Relaxed structures: I4/mcm Ta2Si(101) on Pca21 HfO2(110)

3 cells of Ta2Si(101) on 2 of HfO2(110), with [1-1-1] along [001]; the film is strained by +4.0% and −4.5% in the plane and +0.7% along its normal. The learned potential PET-MAD placed the film on the substrate, for up to three pairs of terminations. DFT then relaxed up to 6 Å on each side of the interface, with the rest of the substrate held and the rest of the film rigid, and the same atoms of each slab alone.

The interface (40 Hf, 80 O, 18 Si and 36 Ta atoms), relaxed in r2SCAN+rVV10:
174
Lattice="5.0371 0 0 0 14.4806 0 0 0 43.2" pbc="T T F"
O 3.401 0.472 7.237
O 1.214 3.314 7.205
O 3.401 7.713 7.237
O 1.214 10.554 7.205
O 3.82 3.242 7.381
O 3.82 10.482 7.381
Hf 0.032 4.904 7.648
Hf 0.032 12.144 7.648
Hf 4.978 1.577 7.682
O 0.848 6.813 7.728
Hf 4.978 8.818 7.682
O 0.848 14.053 7.728
O 3.265 5.319 8.54
O 3.265 12.559 8.54
Hf 2.527 3.36 8.958
Hf 2.541 7.155 8.981
Hf 2.527 10.6 8.958
Hf 2.541 14.396 8.981
O 1.272 1.675 9.307
O 1.272 8.915 9.307
O 3.815 1.631 9.416
O 0.751 4.509 9.408
O 3.815 8.872 9.416
O 0.751 11.749 9.408
O 3.223 3.944 10.829
O 1.259 6.786 10.782
O 3.223 11.184 10.829
O 1.259 14.026 10.782
O 3.778 6.698 10.923
O 3.778 13.939 10.923
Hf 0.021 1.244 11.095
Hf 0.021 8.484 11.095
Hf 5.015 5.037 11.242
Hf 5.015 12.277 11.242
O 0.703 3.073 11.691
O 0.703 10.313 11.691
O 3.213 1.577 12.135
O 3.213 8.817 12.135
Hf 2.522 6.875 12.641
Hf 2.522 14.115 12.641
Hf 2.522 3.377 12.769
Hf 2.522 10.617 12.769
O 1.261 5.201 12.914
O 1.261 12.441 12.914
O 0.694 0.687 12.989
O 3.779 5.086 13.025
O 0.694 7.927 12.989
O 3.779 12.326 13.025
O 1.261 3.036 14.43
O 1.261 10.276 14.43
O 3.213 0.195 14.465
O 3.779 2.921 14.54
O 3.213 7.435 14.465
O 3.779 10.162 14.54
Hf 0.003 4.745 14.686
Hf 0.003 11.985 14.686
Hf 0.003 1.247 14.813
Hf 0.003 8.488 14.813
O 0.694 6.545 15.32
O 0.694 13.785 15.32
O 3.213 5.05 15.752
O 3.213 12.291 15.752
Hf 2.522 3.107 16.258
Hf 2.522 10.348 16.258
Hf 2.522 6.85 16.386
Hf 2.522 14.091 16.386
O 1.261 1.434 16.532
O 1.261 8.674 16.532
O 3.779 1.319 16.642
O 0.694 4.16 16.606
O 3.779 8.559 16.642
O 0.694 11.401 16.606
O 1.261 6.509 18.047
O 1.261 13.749 18.047
O 3.213 3.668 18.082
O 3.213 10.908 18.082
O 3.779 6.394 18.157
O 3.779 13.635 18.157
Hf 0.003 0.978 18.303
Hf 0.003 8.218 18.303
Hf 0.003 4.721 18.431
Hf 0.003 11.961 18.431
O 0.715 2.775 18.908
O 0.694 10.01 18.917
O 3.232 8.499 19.39
O 3.283 1.308 19.455
Hf 2.518 6.532 19.862
Hf 2.528 13.815 19.871
Hf 2.516 10.311 19.971
Hf 2.453 3.089 20.059
O 1.245 4.943 20.096
O 1.256 12.163 20.121
O 0.764 0.439 20.234
O 0.735 7.639 20.247
O 3.776 11.996 20.245
O 3.758 4.747 20.366
O 1.108 2.909 21.641
O 1.259 10.038 21.612
O 3.245 7.019 21.748
O 3.776 9.809 21.72
O 3.283 14.263 21.675
Hf 5.009 11.686 21.912
Hf 4.974 1.002 22.001
O 3.616 2.646 21.968
Hf 4.997 8.172 22.011
Hf 4.882 4.401 22.136
O 0.635 6.175 22.634
O 0.659 13.426 22.557
O 3.216 11.955 22.994
O 1.474 1.089 23.267
Hf 2.5 10.049 23.384
O 1.232 8.421 23.522
Hf 2.411 13.768 23.53
O 3.141 4.773 23.582
Hf 2.375 6.757 23.584
Hf 2.441 2.751 23.791
O 0.666 11 23.831
O 3.92 0.827 23.938
O 0.527 3.539 24.042
O 3.674 8.394 24.044
Ta 4.391 0.509 25.847
Ta 0.772 10.776 25.786
Ta 2.926 5.22 25.908
Si 0.296 6.177 25.928
Si 3.273 11.076 26.023
Si 1.798 1.297 26.132
Ta 0.454 3.545 26.1
Ta 3.793 8.381 26.151
Ta 1.92 13.267 26.61
Ta 3.065 3.033 27.603
Ta 1.348 7.858 27.613
Ta 4.583 12.605 27.747
Si 1.456 5.216 27.988
Si 4.776 9.97 28.019
Si 3.182 0.415 28.097
Ta 3.99 5.919 28.355
Ta 2.244 10.711 28.426
Ta 0.637 1.114 28.457
Ta 0.291 3.59 29.673
Ta 3.646 8.377 29.687
Ta 1.976 13.215 29.694
Si 2.797 4.25 29.968
Si 1.104 9.044 29.99
Si 4.473 13.894 30.016
Ta 3.026 1.654 30.337
Ta 1.359 6.465 30.305
Ta 4.699 11.266 30.333
Ta 0.589 1.104 31.629
Ta 3.947 5.931 31.629
Ta 2.268 10.758 31.629
Si 4.128 3.312 31.985
Si 2.449 8.139 31.985
Si 0.77 12.966 31.985
Ta 1.579 4.021 32.314
Ta 4.937 8.848 32.314
Ta 3.258 13.675 32.314
Ta 2.954 1.656 33.604
Ta 1.275 6.483 33.604
Ta 4.634 11.31 33.604
Si 0.439 2.351 33.898
Si 3.797 7.178 33.898
Si 2.118 12.005 33.898
Ta 3.935 4.571 34.262
Ta 2.256 9.398 34.262
Ta 0.577 14.225 34.262
Ta 1.513 4.068 35.453
Ta 4.871 8.895 35.453
Ta 3.192 13.722 35.453
Ta 4.058 2.178 35.983
Ta 2.379 7.005 35.983
Ta 0.7 11.832 35.983
Si 1.613 1.428 36.066
Si 4.971 6.255 36.066
Si 3.292 11.082 36.066

The strained slab of I4/mcm Ta2Si(101) alone (18 Si and 36 Ta atoms), relaxed in r2SCAN+rVV10:
54
Lattice="5.0371 0 0 0 14.4806 0 0 0 24" pbc="T T F"
Si 1.835 1.321 6.877
Si 0.156 6.147 6.877
Si 3.514 10.974 6.877
Ta 4.448 0.539 6.969
Ta 2.768 5.365 6.968
Ta 1.089 10.194 6.969
Ta 0.281 3.511 7.465
Ta 3.639 8.338 7.465
Ta 1.96 13.165 7.465
Ta 2.945 2.945 8.691
Ta 1.266 7.772 8.691
Ta 4.624 12.599 8.691
Si 3.083 0.33 9.063
Si 1.403 5.157 9.063
Si 4.761 9.984 9.063
Ta 0.562 1.045 9.347
Ta 3.92 5.872 9.347
Ta 2.241 10.699 9.347
Ta 0.248 3.523 10.698
Ta 3.606 8.35 10.698
Ta 1.927 13.177 10.698
Si 2.748 4.218 10.995
Si 1.069 9.045 10.995
Si 4.427 13.872 10.995
Ta 2.967 1.611 11.339
Ta 1.288 6.438 11.339
Ta 4.646 11.265 11.339
Ta 0.532 1.085 12.635
Ta 3.89 5.912 12.635
Ta 2.211 10.739 12.635
Si 4.07 3.294 12.991
Si 2.391 8.121 12.991
Si 0.712 12.948 12.991
Ta 1.522 4.003 13.32
Ta 4.88 8.83 13.32
Ta 3.201 13.657 13.32
Ta 2.897 1.638 14.61
Ta 1.218 6.465 14.61
Ta 4.576 11.292 14.61
Si 0.382 2.333 14.904
Si 3.74 7.159 14.904
Si 2.061 11.986 14.904
Ta 3.878 4.553 15.268
Ta 2.199 9.379 15.268
Ta 0.52 14.206 15.268
Ta 1.456 4.05 16.459
Ta 4.814 8.876 16.459
Ta 3.135 13.703 16.459
Ta 4.001 2.16 16.989
Ta 2.322 6.987 16.989
Ta 0.643 11.814 16.989
Si 1.555 1.41 17.072
Si 4.913 6.237 17.072
Si 3.235 11.063 17.072

The interface (40 Hf, 80 O, 18 Si and 36 Ta atoms), relaxed in r2SCAN+rVV10:
174
Lattice="5.0371 0 0 0 14.4806 0 0 0 43.2" pbc="T T F"
O 2.795 5.448 6.774
O 2.795 12.689 6.774
Hf 2.341 3.586 7.54
Hf 2.341 10.826 7.54
O 1.345 1.646 7.661
O 3.802 1.599 7.659
Hf 2.594 7.216 7.708
O 3.802 8.839 7.659
O 1.345 8.886 7.661
Hf 2.594 14.456 7.708
O 0.573 4.338 7.82
O 0.573 11.579 7.82
O 3.14 4.017 9.246
O 1.236 6.777 9.162
O 3.14 11.258 9.246
O 1.236 14.017 9.162
Hf 0.006 1.331 9.284
O 3.785 6.713 9.315
Hf 0.006 8.572 9.284
O 3.785 13.953 9.315
Hf 0.004 5.002 9.601
Hf 0.004 12.242 9.601
O 0.665 3.06 10.123
O 0.665 10.3 10.123
O 3.188 1.602 10.478
O 3.188 8.843 10.478
Hf 2.492 6.926 11.06
Hf 2.492 14.167 11.06
Hf 2.506 3.368 11.191
Hf 2.506 10.608 11.191
O 1.266 5.207 11.314
O 1.266 12.447 11.314
O 0.689 0.696 11.367
O 3.778 5.075 11.416
O 0.689 7.936 11.367
O 3.778 12.315 11.416
O 1.261 3.036 12.829
O 1.261 10.276 12.829
O 3.213 0.195 12.864
O 3.779 2.921 12.939
O 3.213 7.435 12.864
O 3.779 10.162 12.939
Hf 0.003 4.745 13.085
Hf 0.003 11.985 13.085
Hf 0.003 1.247 13.212
Hf 0.003 8.488 13.212
O 0.694 6.545 13.719
O 0.694 13.785 13.719
O 3.213 5.05 14.151
O 3.213 12.291 14.151
Hf 2.522 3.107 14.657
Hf 2.522 10.348 14.657
Hf 2.522 6.85 14.785
Hf 2.522 14.091 14.785
O 1.261 1.434 14.93
O 1.261 8.674 14.93
O 3.779 1.319 15.041
O 0.694 4.16 15.005
O 3.779 8.559 15.041
O 0.694 11.401 15.005
O 1.261 6.509 16.446
O 1.261 13.749 16.446
O 3.213 3.668 16.481
O 3.213 10.908 16.481
O 3.779 6.394 16.556
O 3.779 13.635 16.556
Hf 0.003 0.978 16.702
Hf 0.003 8.218 16.702
Hf 0.003 4.721 16.829
Hf 0.003 11.961 16.829
O 0.694 2.778 17.336
O 0.694 10.018 17.336
O 3.213 1.283 17.768
O 3.213 8.523 17.768
Hf 2.522 6.581 18.274
Hf 2.522 13.821 18.274
Hf 2.522 3.083 18.402
Hf 2.522 10.323 18.402
O 1.261 4.907 18.547
O 1.261 12.147 18.547
O 0.694 0.393 18.622
O 0.694 7.634 18.622
O 3.779 4.792 18.658
O 3.779 12.032 18.658
O 1.271 2.731 20.043
O 3.212 7.18 20.086
O 1.263 9.988 20.072
O 3.196 14.364 20.101
O 3.787 2.639 20.186
O 3.751 9.853 20.243
Hf 0.026 4.426 20.299
Hf 5.016 11.662 20.312
Hf 5.03 0.951 20.426
Hf 5.026 8.217 20.424
O 0.702 6.268 20.894
O 0.631 13.456 20.954
O 3.286 4.802 21.394
O 3.165 11.962 21.429
Hf 2.562 2.843 21.962
Hf 2.456 6.52 21.976
Hf 2.482 13.791 22.045
O 1.27 1.109 22.121
Hf 2.477 10.114 22.054
O 0.763 3.878 22.204
O 1.253 8.392 22.157
O 0.584 10.984 22.241
O 3.762 1.052 22.281
O 3.731 8.186 22.439
O 3.335 3.499 23.648
O 1.302 6.126 23.561
O 1.169 13.346 23.635
O 3.704 13.422 23.678
Hf 5.036 0.461 23.768
Hf 0.116 7.783 23.857
Hf 0.053 4.331 24.04
O 2.872 10.851 23.982
Hf 4.851 11.689 23.97
O 0.645 2.328 24.387
O 3.967 6.155 24.359
O 0.19 9.657 24.627
Ta 2.497 11.481 26.153
Ta 0.724 2.039 26.318
Ta 4.066 6.449 26.367
Si 3.167 2.595 26.53
Si 1.46 7.283 26.518
Si 4.937 12.263 26.525
Ta 0.03 9.558 26.634
Ta 3.404 14.42 26.841
Ta 1.599 4.714 27.051
Ta 2.646 9.001 28.087
Ta 4.309 4.189 28.24
Ta 1.03 13.859 28.17
Si 1.16 11.192 28.412
Si 4.495 1.54 28.524
Si 2.786 6.412 28.577
Ta 3.658 11.88 28.792
Ta 1.975 2.249 28.941
Ta 0.251 7.115 28.88
Ta 5.018 9.593 30.133
Ta 1.661 4.753 30.191
Ta 3.329 14.372 30.165
Si 2.48 10.25 30.437
Si 0.786 0.579 30.495
Si 4.148 5.443 30.505
Ta 4.376 2.811 30.815
Ta 2.686 7.671 30.819
Ta 1.037 12.45 30.776
Ta 1.945 2.289 32.11
Ta 0.266 7.116 32.11
Ta 3.624 11.943 32.11
Si 0.447 4.498 32.466
Si 3.805 9.325 32.466
Si 2.126 14.152 32.466
Ta 4.614 0.38 32.795
Ta 2.935 5.207 32.795
Ta 1.256 10.034 32.795
Ta 4.311 2.842 34.085
Ta 2.632 7.669 34.085
Ta 0.953 12.495 34.085
Si 1.795 3.536 34.379
Si 0.116 8.363 34.379
Si 3.474 13.19 34.379
Ta 1.933 0.93 34.743
Ta 0.254 5.756 34.743
Ta 3.612 10.583 34.743
Ta 4.549 0.426 35.934
Ta 2.87 5.253 35.934
Ta 1.19 10.08 35.934
Si 2.969 2.614 36.547
Ta 0.377 3.364 36.464
Si 1.29 7.44 36.547
Ta 3.735 8.191 36.464
Si 4.648 12.267 36.547
Ta 2.057 13.018 36.464
